Relaxed structures from a DFT study of interstitial O near the interface of SiO2 on Si3N4

They can include metastable forms and reference structures, such as a clean host or a free molecule. Learned potentials proposed many of the starting structures, and made any amorphous part.

A periodic cell (H11N81O76Si97, charge +1, net moment 1 μB), relaxed in HSE06:
265
Lattice="11.3 0 0 0 11.3 0 0.0291 0.0511 25.4063" pbc="T T T"
O 6.275 10.146 0.103
Si 6.831 8.624 0.207
O 8.967 5.886 0.35
N 1.749 6.466 0.329
Si 3.181 9.726 0.271
O 10.437 10.602 0.31
N 10.684 7.87 0.422
Si 9.598 2.261 0.706
O 4.964 5.913 0.763
N 4.154 8.367 0.781
N 1.638 9.263 0.84
O 11.038 2.974 0.957
Si 6.086 4.781 1.049
N 3.745 11.15 1.042
Si 1.101 2.042 1.069
Si 5.477 10.917 1.237
N 8.256 3.093 1.291
Si 3.436 3.833 1.313
Si 9.963 6.617 1.384
N 6.231 1.04 1.6
O 2.507 2.551 1.695
N 5.043 3.507 1.705
N 6.576 7.963 1.798
N 9.231 0.884 1.87
Si 1.486 6.137 1.949
Si 10.573 11.129 1.864
N 11.162 5.532 2.008
Si 7.732 1.596 2.074
N 0.603 0.909 2.234
N 2.677 4.973 2.318
Si 4.991 8.431 2.333
N 7.056 5.267 2.408
Si 1.256 9.191 2.528
Si 5.475 2.155 2.699
Si 7.99 3.89 2.795
N 10.942 9.77 2.817
N 5.172 10.067 2.758
Si 3.722 11.026 2.824
Si 7.325 6.905 2.898
N 9.077 7.094 2.866
H 10.228 9.06 2.929
N 1.45 7.548 3.078
N 7.025 2.544 3.406
H 3.341 7.262 3.448
N 2.351 10.187 3.436
Si 10.925 4.638 3.452
N 4.258 1.258 3.604
N 4.301 7.511 3.635
N 0.825 3.45 3.737
N 9.443 3.863 3.734
Si 0.645 1.728 3.83
Si 2.333 4.25 3.814
H 9.626 1.654 4.236
Si 9.567 6.731 4.5
N 6.673 7.312 4.528
N 10.49 1.329 4.635
N 11.082 6.032 4.649
N 2.348 5.658 4.731
Si 1.275 6.914 4.723
N 1.898 1.127 4.874
N 3.388 3.513 4.952
Si 1.856 10.701 5.005
Si 3.463 1.849 5.058
N 8.389 5.552 5.137
Si 5.095 7.129 5.079
H 7.372 2.486 5.159
Si 9.003 4.016 5.452
N 0.317 10.199 5.562
N 9.057 7.864 5.688
Si 10.464 0.25 5.896
N 8.009 2.724 5.931
Si 3.231 4.939 5.94
Si 7.66 6.847 5.853
N 4.776 5.668 6.054
N 3.049 10.188 6.148
H 5.592 10.648 6.07
N 1.804 7.656 6.236
H 10.804 5.005 6.38
N 8.992 10.797 6.374
N 4.141 1.506 6.636
N 4.896 8.226 6.558
N 10.158 4.275 6.655
Si 9.107 9.091 6.801
Si 4.376 11.102 6.757
Si 3.138 8.609 6.892
N 2.22 5.075 7.341
Si 0.368 10.125 7.274
N 0.013 0.502 7.402
Si 5.747 5.25 7.449
N 6.911 6.59 7.361
Si 7.426 2.47 7.505
N 6.023 3.514 7.643
N 7.536 9.245 7.629
Si 1.851 6.684 7.721
N 10.462 9.031 7.842
Si 7.965 10.942 7.778
N 6.729 0.855 7.869
Si 6.287 8.142 7.904
Si 4.63 2.499 8.06
Si 10.264 3.732 8.238
N 0.569 3.057 8.317
N 3.245 7.543 8.305
N 1.543 9.545 8.329
N 8.932 2.63 8.431
N 4.313 10.628 8.433
Si 1.923 4.011 8.646
Si 0.598 1.405 8.681
N 3.321 3.186 8.884
N 4.957 5.504 8.912
N 0.608 6.855 8.892
Si 0.213 8.499 9.057
Si 5.606 0.278 9.162
Si 2.715 10.511 9.16
N 8.797 11.194 9.238
N 2.012 0.748 9.412
Si 4.341 6.952 9.511
N 5.63 8.117 9.514
N 4.951 1.715 9.649
N 10.227 4.791 9.601
H 5.274 4.87 9.632
Si 9.298 1.499 9.658
H 9.325 4.944 10.028
N 10.92 1.273 10.079
N 1.711 4.809 10.176
Si 0.248 5.706 10.201
N 6.398 10.639 10.301
Si 3.545 2.401 10.427
O 2.717 9.684 10.529
N 2.154 1.415 10.729
H 9.068 7.458 10.717
N 11.288 8.838 10.711
Si 7.954 11.232 10.723
Si 5.922 9.108 10.904
N 8.3 1.651 11.018
N 3.877 6.471 11.088
Si 2.917 5.022 11.385
Si 0.525 0.959 11.481
Si 1.467 9.307 11.502
Si 10.178 7.795 11.623
N 3.743 3.53 11.736
N 11.21 6.392 11.77
O 7.201 8.788 11.875
N 4.652 9.054 12.067
N 8.706 10.845 12.24
N 0.956 10.743 12.272
Si 3.85 7.581 12.411
Si 9.011 1.258 12.524
N 2.136 8.042 12.488
N 10.706 1.68 12.668
O 2.184 5.423 12.786
Si 1.164 6.671 12.942
O 5.714 4.703 12.985
Si 7.494 9.958 13.02
N 6.121 11.052 13.067
N 9.712 8.31 13.2
Si 4.578 3.555 13.296
Si 4.672 10.192 13.383
H 10.231 9.138 13.477
O 3.291 11.043 13.518
O 5.371 2.207 13.645
O 8.006 1.695 13.73
O 7.559 6.767 13.787
N 4.718 6.973 13.829
Si 1.706 10.787 13.811
Si 6.129 5.951 13.931
Si 6.498 1.137 14.01
Si 0.105 1.958 14.184
O 1.205 3.13 14.215
Si 8.526 7.943 14.426
O 0.805 6.925 14.507
O 0.939 0.634 14.603
O 3.623 3.781 14.629
N 7.642 9.419 14.645
O 1.441 9.48 14.693
N 4.911 9.509 14.954
O 10.271 2.243 15.265
O 6.385 5.199 15.343
Si 4.545 7.882 15.292
Si 2.275 3.309 15.44
O 6.426 0.492 15.507
Si 1.51 8.063 15.452
Si 6.355 10.15 15.664
O 3.034 7.662 15.785
O 9.234 7.687 15.846
O 2.46 1.878 16.238
O 5.621 7.369 16.403
O 1.563 4.359 16.494
O 10.535 5.757 16.842
Si 6.402 5.979 16.752
Si 10.279 1.999 16.856
O 0.825 8.258 16.89
O 8.791 1.536 17.194
Si 9.369 6.807 17.202
O 0.13 0.955 17.257
O 6.24 9.928 17.272
Si 1.735 0.894 17.369
Si 0.249 4.656 17.443
O 7.875 6.185 17.377
O 2.01 10.572 17.478
O 10.638 3.347 17.63
O 5.543 5.079 17.731
Si 1.241 9.266 18.106
O 4.73 2.765 18.4
Si 8.007 1.767 18.576
O 7.323 3.232 18.63
O 9.733 7.568 18.595
Si 5.872 10.749 18.631
O 6.865 0.685 18.726
O 2.305 1.564 18.728
O 4.415 0.14 18.758
Si 5.846 3.882 18.753
O 11.132 9.747 18.751
O 0.63 5.124 18.923
Si 3.864 1.618 19.145
O 2.099 8.386 19.19
Si 10.008 8.873 19.529
O 9.083 1.466 19.729
O 8.577 9.573 19.775
O 6.051 9.819 19.947
O 5.753 4.614 20.181
O 3.829 6.537 20.196
Si 0.747 4.965 20.523
Si 2.508 7.453 20.471
O 3.925 2.082 20.69
O 1.833 3.788 20.744
Si 7.389 9.826 20.862
O 1.325 6.431 20.958
O 10.615 8.744 21.041
Si 4.831 5.592 21.072
Si 8.971 0.975 21.262
O 10.652 4.539 21.293
Si 3.131 3.217 21.518
O 7.674 11.305 21.511
O 10.242 0.059 21.639
O 2.886 8.446 21.706
O 8.943 2.4 22.037
O 3.993 4.519 21.958
O 5.769 6.529 21.968
O 7.282 8.69 22.011
Si 10.837 9.947 22.132
O 1.113 10.254 22.358
Si 10.029 3.54 22.45
O 2.651 2.447 22.833
Si 6.794 7.386 22.856
Si 2.177 9.189 22.937
O 11.263 2.662 22.991
O 8.062 6.461 23.268
O 10.123 9.442 23.49
Si 1.381 2.926 23.673
O 9.314 4.31 23.691
O 1.414 4.607 23.735
O 1.257 8.13 23.764
O 3.636 6.535 23.993
O 3.2 9.818 24.036
Si 8.302 5.339 24.417
N 6.08 7.775 24.37
Si 2.498 5.497 24.562
H 9.516 1.799 24.751
O 1.454 1.891 24.923
O 6.891 4.739 25.001
Si 4.671 7.157 25.108
Si 9.922 9.268 25.072
O 3.306 4.229 25.175
Si 1.035 7.982 25.349
O 8.408 8.876 25.346

A periodic cell (H11N81O75Si97), relaxed in r2SCAN:
264
Lattice="11.3 0 0 0 11.3 0 0.0291 0.0511 25.4063" pbc="T T T"
O 6.345 10.153 0.127
Si 6.91 8.631 0.25
N 1.855 6.486 0.333
Si 3.257 9.745 0.284
O 10.545 10.596 0.329
O 9.04 5.906 0.356
N 10.768 7.869 0.409
Si 9.687 2.254 0.681
O 5.017 5.951 0.809
N 4.228 8.39 0.823
N 1.711 9.285 0.834
O 11.131 2.952 0.966
Si 1.199 2.018 1.073
Si 6.153 4.831 1.082
N 3.809 11.169 1.061
N 8.347 3.102 1.25
Si 3.51 3.848 1.34
Si 5.545 10.935 1.258
Si 10.058 6.623 1.389
N 6.299 1.066 1.583
O 2.603 2.546 1.667
N 5.124 3.545 1.724
N 9.308 0.877 1.829
N 6.669 7.986 1.844
Si 10.666 11.135 1.892
Si 7.815 1.606 2.045
N 11.265 5.514 1.967
Si 1.582 6.143 1.95
N 0.736 0.878 2.238
N 2.753 4.972 2.369
N 7.165 5.299 2.412
Si 5.078 8.447 2.394
Si 1.356 9.197 2.527
Si 5.558 2.184 2.698
Si 8.094 3.907 2.758
N 11.038 9.767 2.844
N 5.246 10.099 2.785
N 9.21 7.137 2.872
H 10.327 9.046 2.927
Si 3.79 11.059 2.859
Si 7.451 6.936 2.956
N 1.543 7.56 3.042
N 7.122 2.564 3.373
Si 11.052 4.605 3.411
N 2.445 10.169 3.484
N 4.323 1.318 3.603
H 3.627 7.02 3.551
N 9.56 3.852 3.672
N 4.471 7.538 3.736
N 0.943 3.408 3.766
Si 0.784 1.657 3.877
Si 2.418 4.282 3.903
H 9.803 1.885 4.101
N 10.522 1.281 4.468
Si 9.737 6.747 4.504
N 11.238 6.008 4.592
N 6.892 7.368 4.59
Si 1.388 6.975 4.696
N 2.482 5.735 4.771
N 2.042 1.017 4.976
Si 3.565 1.852 5.117
H 7.49 2.552 5.065
N 3.402 3.529 5.076
N 8.533 5.581 5.054
Si 1.881 10.529 5.087
Si 5.315 7.222 5.204
Si 9.131 4.064 5.387
H 5.545 10.837 5.377
N 0.309 10.378 5.651
Si 10.331 0.286 5.788
N 8.097 2.831 5.849
N 9.358 7.766 5.85
Si 7.875 6.828 5.923
Si 3.356 5.035 6.008
N 4.936 5.668 6.064
N 1.768 7.903 6.172
N 2.546 9.244 6.239
H 10.986 4.959 6.344
N 8.991 10.633 6.253
N 4.396 1.579 6.6
N 10.283 4.27 6.587
N 5.34 8.277 6.602
Si 5.416 0.211 6.679
Si 9.41 9.069 6.898
N 10.833 0.813 7.308
Si 3.95 8.987 7.272
N 6.879 0.826 7.363
Si 7.512 2.484 7.388
N 2.297 5.313 7.391
N 7.141 6.464 7.429
Si 0.486 10.621 7.375
Si 5.87 5.223 7.468
N 6.108 3.485 7.722
Si 1.927 6.983 7.744
Si 8.018 10.867 7.678
N 7.851 9.114 7.796
N 4.712 10.443 7.845
Si 6.53 8.059 7.93
N 10.819 9.315 7.974
Si 4.682 2.489 8.097
Si 10.291 3.775 8.189
N 1.712 0.194 8.263
N 0.627 3.141 8.287
N 8.932 2.706 8.411
N 3.316 7.787 8.38
Si 0.536 1.47 8.477
Si 1.968 4.128 8.6
N 3.298 3.166 8.846
N 4.959 5.503 8.873
N 0.672 7.013 8.971
N 8.639 11.29 9.189
Si 0.196 8.619 9.356
N 10.24 4.881 9.503
Si 4.373 6.965 9.488
N 5.739 8.037 9.533
Si 4.769 11.113 9.457
N 4.817 1.516 9.559
Si 9.279 1.525 9.607
H 5.273 4.902 9.626
Si 2.466 10.968 9.736
H 9.319 5.068 9.877
N 10.949 1.264 9.983
N 1.585 9.527 9.982
N 1.692 4.826 10.161
Si 0.252 5.758 10.175
N 6.188 10.596 10.306
Si 3.439 2.293 10.38
Si 7.723 0.023 10.628
N 2.175 1.139 10.795
N 10.78 8.642 10.919
Si 5.869 9.038 10.925
N 8.252 1.706 10.971
N 3.848 6.47 11.059
H 8.703 6.943 11.113
Si 2.903 5.007 11.346
Si 0.478 0.91 11.429
Si 1.031 9.183 11.551
N 3.679 3.474 11.669
N 11.121 6.213 11.831
Si 9.89 7.475 11.797
O 7.047 8.713 11.997
N 4.448 9.091 11.973
N 8.527 10.841 12.138
N 0.796 10.679 12.311
Si 3.694 7.593 12.36
N 1.96 7.987 12.441
Si 8.918 1.223 12.465
N 10.624 1.626 12.624
O 2.196 5.389 12.775
Si 1.09 6.566 12.949
O 5.578 4.719 12.966
Si 7.385 9.968 13.019
N 5.996 11.049 13.075
Si 4.473 3.531 13.248
N 9.562 8.131 13.347
Si 4.539 10.197 13.352
O 3.157 11.039 13.534
O 5.3 2.215 13.624
H 10.175 8.915 13.555
O 7.93 1.65 13.707
N 4.579 7.006 13.806
Si 1.578 10.734 13.821
O 7.387 6.762 13.948
Si 6.407 1.134 14
Si 5.953 5.943 13.959
Si 11.308 1.906 14.146
O 1.124 3.07 14.161
O 0.769 6.826 14.533
O 0.813 0.58 14.631
O 3.526 3.755 14.595
Si 8.359 7.951 14.551
O 1.35 9.409 14.696
N 7.544 9.472 14.669
N 4.803 9.522 14.94
O 10.196 2.241 15.246
Si 4.45 7.898 15.283
Si 2.179 3.279 15.394
O 6.154 5.143 15.368
O 6.308 0.527 15.517
Si 1.435 7.996 15.466
Si 6.241 10.182 15.663
O 2.965 7.644 15.843
O 9.066 7.774 15.994
O 2.384 1.86 16.215
O 1.451 4.334 16.444
O 5.557 7.383 16.379
Si 10.203 1.993 16.837
O 10.436 5.767 16.843
Si 6.282 5.964 16.753
O 0.745 8.207 16.905
O 8.717 1.513 17.177
O 0.057 0.959 17.269
Si 9.258 6.789 17.261
O 6.147 9.94 17.276
Si 1.664 0.884 17.353
Si 0.159 4.652 17.418
O 7.774 6.113 17.374
O 1.939 10.557 17.451
O 10.535 3.35 17.62
O 5.428 5.122 17.793
Si 1.195 9.239 18.092
O 4.679 2.763 18.37
Si 7.95 1.772 18.565
O 7.266 3.242 18.593
Si 5.817 10.751 18.648
O 6.804 0.695 18.749
O 2.248 1.556 18.712
O 9.65 7.505 18.677
O 11.087 9.707 18.749
O 4.353 0.13 18.775
Si 5.785 3.887 18.755
O 0.588 5.119 18.893
Si 3.811 1.622 19.127
O 2.096 8.39 19.174
Si 9.974 8.845 19.555
O 9.042 1.488 19.714
O 8.56 9.587 19.781
O 6.027 9.828 19.97
O 5.734 4.581 20.209
O 3.853 6.552 20.2
Si 0.743 4.977 20.494
Si 2.522 7.466 20.46
O 3.911 2.101 20.666
O 1.84 3.806 20.713
O 1.332 6.441 20.929
Si 7.376 9.842 20.875
Si 4.843 5.603 21.093
O 10.61 8.738 21.059
Si 8.979 0.985 21.25
O 10.662 4.549 21.288
Si 3.131 3.24 21.506
O 7.677 11.321 21.52
O 10.26 0.063 21.6
O 2.913 8.461 21.691
O 8.976 2.403 22.039
O 3.977 4.546 21.978
O 5.807 6.526 21.984
O 7.293 8.703 22.023
Si 10.862 9.959 22.129
O 1.144 10.262 22.35
Si 10.058 3.547 22.457
O 2.671 2.451 22.815
Si 6.831 7.393 22.88
Si 2.223 9.207 22.938
O 11.304 2.679 22.992
O 8.118 6.479 23.27
O 10.161 9.475 23.498
Si 1.421 2.931 23.686
O 9.352 4.318 23.7
O 1.477 4.614 23.753
O 1.314 8.136 23.76
O 3.72 6.552 23.997
O 3.264 9.822 24.036
Si 8.357 5.363 24.434
N 6.147 7.786 24.404
Si 2.58 5.506 24.565
H 9.626 1.804 24.72
O 1.515 1.87 24.912
O 6.936 4.786 25.015
Si 4.73 7.184 25.141
Si 10 9.278 25.088
O 3.389 4.25 25.195
Si 1.118 7.992 25.353
O 8.485 8.887 25.367
